Relaxed structures: LaAl0.75Sc0.25O3/Ba0.5Sr0.5TiO3 on PbZr0.25Ge0.75O3(001)

Each layer is strained to the substrate's lattice, and an alloy is one ordered cell. In a superlattice, the layers' middles were held while the interfaces relaxed.

Bulk LaAl0.75Sc0.25O3, strained in its (001) plane, started from a⁻a⁻c⁺ tilts (LaAl0.75Sc0.25O3), relaxed in r2SCAN:
{"group": "P-1", "cell": {"a": 5.535, "b": 5.535, "c": 7.651, "alpha": 90.06, "beta": 90.4, "gamma": 90.0}, "sites": [["Al", "1a", 0, 0, 0], ["Al", "1b", 0, 0, 0.5], ["Al", "1e", 0.5, 0.5, 0], ["La", "2i", 0.0044, 0.5011, 0.2438], ["La", "2i", 0.4903, 0.0011, 0.7567], ["O", "2i", 0.012, 0.0533, 0.7536], ["O", "2i", 0.1984, 0.7212, 0.5234], ["O", "2i", 0.2401, 0.2581, 0.0302], ["O", "2i", 0.2579, 0.7603, 0.9776], ["O", "2i", 0.2795, 0.198, 0.4717], ["O", "2i", 0.4932, 0.448, 0.7636], ["Sc", "1h", 0.5, 0.5, 0.5]]}

Bulk LaAl0.75Sc0.25O3, strained in its (001) plane, started from a⁻a⁻c⁻ tilts (LaAl0.75Sc0.25O3), relaxed in r2SCAN:
{"group": "P-1", "cell": {"a": 5.535, "b": 5.535, "c": 7.651, "alpha": 90.06, "beta": 90.4, "gamma": 90.0}, "sites": [["Al", "1a", 0, 0, 0], ["Al", "1b", 0, 0, 0.5], ["Al", "1e", 0.5, 0.5, 0], ["La", "2i", 0.0046, 0.5011, 0.2437], ["La", "2i", 0.4902, 0.001, 0.7567], ["O", "2i", 0.0119, 0.0533, 0.7537], ["O", "2i", 0.1984, 0.7212, 0.5235], ["O", "2i", 0.2403, 0.258, 0.0302], ["O", "2i", 0.2577, 0.7601, 0.9775], ["O", "2i", 0.2796, 0.1979, 0.4718], ["O", "2i", 0.4934, 0.448, 0.7636], ["Sc", "1h", 0.5, 0.5, 0.5]]}

Bulk Ba0.5Sr0.5TiO3, strained in its (001) plane, started from a⁻a⁻c⁻ tilts (Ba0.5Sr0.5TiO3), relaxed in r2SCAN:
{"group": "P4/mmm", "cell": {"a": 5.535, "c": 3.974}, "sites": [["Ba", "1d", 0.5, 0.5, 0.5], ["O", "2e", 0, 0.5, 0.5], ["O", "4j", 0.2462, 0.2462, 0], ["Sr", "1b", 0, 0, 0.5], ["Ti", "2f", 0, 0.5, 0]]}

A superlattice of the two layers (10 Al, 5 Ba, 13 La, 72 O, 3 Sc, 6 Sr and 11 Ti atoms), relaxed in r2SCAN:
120
Lattice="5.535 0 0 0 5.535 0 0.0252 0.1752 46.7185" pbc="T T T"
Ti 5.504 0.002 0.055
O 4.22 1.445 0.073
Al 2.785 2.771 0.067
O 4.133 4.162 0.08
O 2.688 2.759 1.979
Sr 5.528 2.773 2.028
O 0.056 5.535 1.994
Ba 2.763 5.536 1.996
Ti 2.754 2.769 3.932
O 4.171 4.127 3.947
O 1.349 1.406 4.001
O 4.165 1.399 3.95
O 1.357 4.134 3.996
Ti 5.535 5.538 3.997
O 2.779 2.768 5.964
Sr 5.53 2.768 5.968
Ba 2.766 5.535 5.962
O 5.521 5.533 5.961
O 1.363 1.405 7.946
O 4.172 1.404 7.949
Ti 2.768 2.768 7.947
O 1.363 4.131 7.946
O 4.172 4.13 7.948
Ti 5.535 5.535 7.947
O 2.765 2.768 9.934
Sr 5.535 2.768 9.934
Ba 2.768 5.535 9.934
O 5.537 5.535 9.934
O 1.363 1.405 11.922
O 4.172 1.404 11.919
Ti 2.768 2.768 11.921
O 1.363 4.131 11.922
O 4.172 4.13 11.92
Ti 5.535 5.535 11.921
O 2.77 2.767 13.908
Sr 5.535 2.767 13.908
Ba 2.767 5.535 13.908
O 5.533 5.535 13.908
O 1.363 1.403 15.885
O 4.17 1.413 15.924
Ti 2.764 2.763 15.905
O 1.353 4.128 15.896
O 4.165 4.133 15.931
Ti 0.009 5.533 15.913
O 2.7 2.761 17.911
Sr 5.535 2.762 17.869
Ba 2.773 5.532 17.901
O 0.044 5.555 17.902
O 4.23 4.089 19.82
O 4.116 1.338 19.888
Ti 2.792 2.766 19.923
Ti 5.53 5.529 19.936
O 1.366 1.416 20.024
O 1.459 4.217 20.022
O 2.922 2.82 21.84
O 5.357 5.511 21.842
Sr 0.013 2.766 21.875
La 2.783 5.528 21.938
O 1.468 1.313 23.554
O 1.367 4.148 23.621
Al 2.761 2.773 23.716
O 4.19 1.421 23.846
Al 0.026 5.538 23.755
O 4.109 4.222 23.891
O 2.528 2.752 25.546
O 0.251 0.103 25.629
La 0.014 2.735 25.571
La 2.761 5.533 25.601
O 3.972 1.11 27.421
O 4.469 3.999 27.357
Sc 2.777 2.804 27.57
Al 5.534 5.573 27.575
O 1.565 4.494 27.734
O 1.082 1.603 27.771
La 5.537 2.876 29.54
O 5.257 5.516 29.524
La 2.779 5.613 29.542
O 3.056 2.864 29.598
O 1.438 1.395 31.186
O 1.336 4.174 31.246
Al 2.777 2.835 31.418
Al 5.545 5.602 31.418
O 4.218 1.496 31.589
O 4.116 4.275 31.649
O 2.491 2.81 33.226
O 0.307 0.147 33.303
La 0.017 2.794 33.279
La 2.773 5.591 33.283
O 4.452 4.081 35.027
O 4.005 1.191 35.064
Sc 2.781 2.862 35.243
Al 5.549 5.629 35.243
O 1.557 4.532 35.422
O 1.11 1.643 35.459
La 5.545 2.929 37.207
O 5.256 5.576 37.183
La 2.789 5.668 37.203
O 3.071 2.914 37.26
O 1.456 1.438 38.849
O 1.334 4.219 38.903
Al 2.79 2.892 39.069
Al 5.548 5.657 39.066
O 4.239 1.563 39.236
O 4.113 4.343 39.294
La 0.033 2.855 40.932
O 2.516 2.867 40.879
La 2.778 5.652 40.932
O 0.294 0.19 40.953
O 3.992 1.219 42.739
O 4.492 4.11 42.72
Sc 2.789 2.916 42.904
Al 0.033 5.685 42.866
O 1.091 1.726 43.077
O 1.606 4.623 43.05
O 5.347 5.647 44.801
La 2.795 0.194 44.865
O 3.005 2.927 44.92
La 5.548 2.977 44.89
O 1.462 1.532 46.579
O 1.398 4.274 46.603
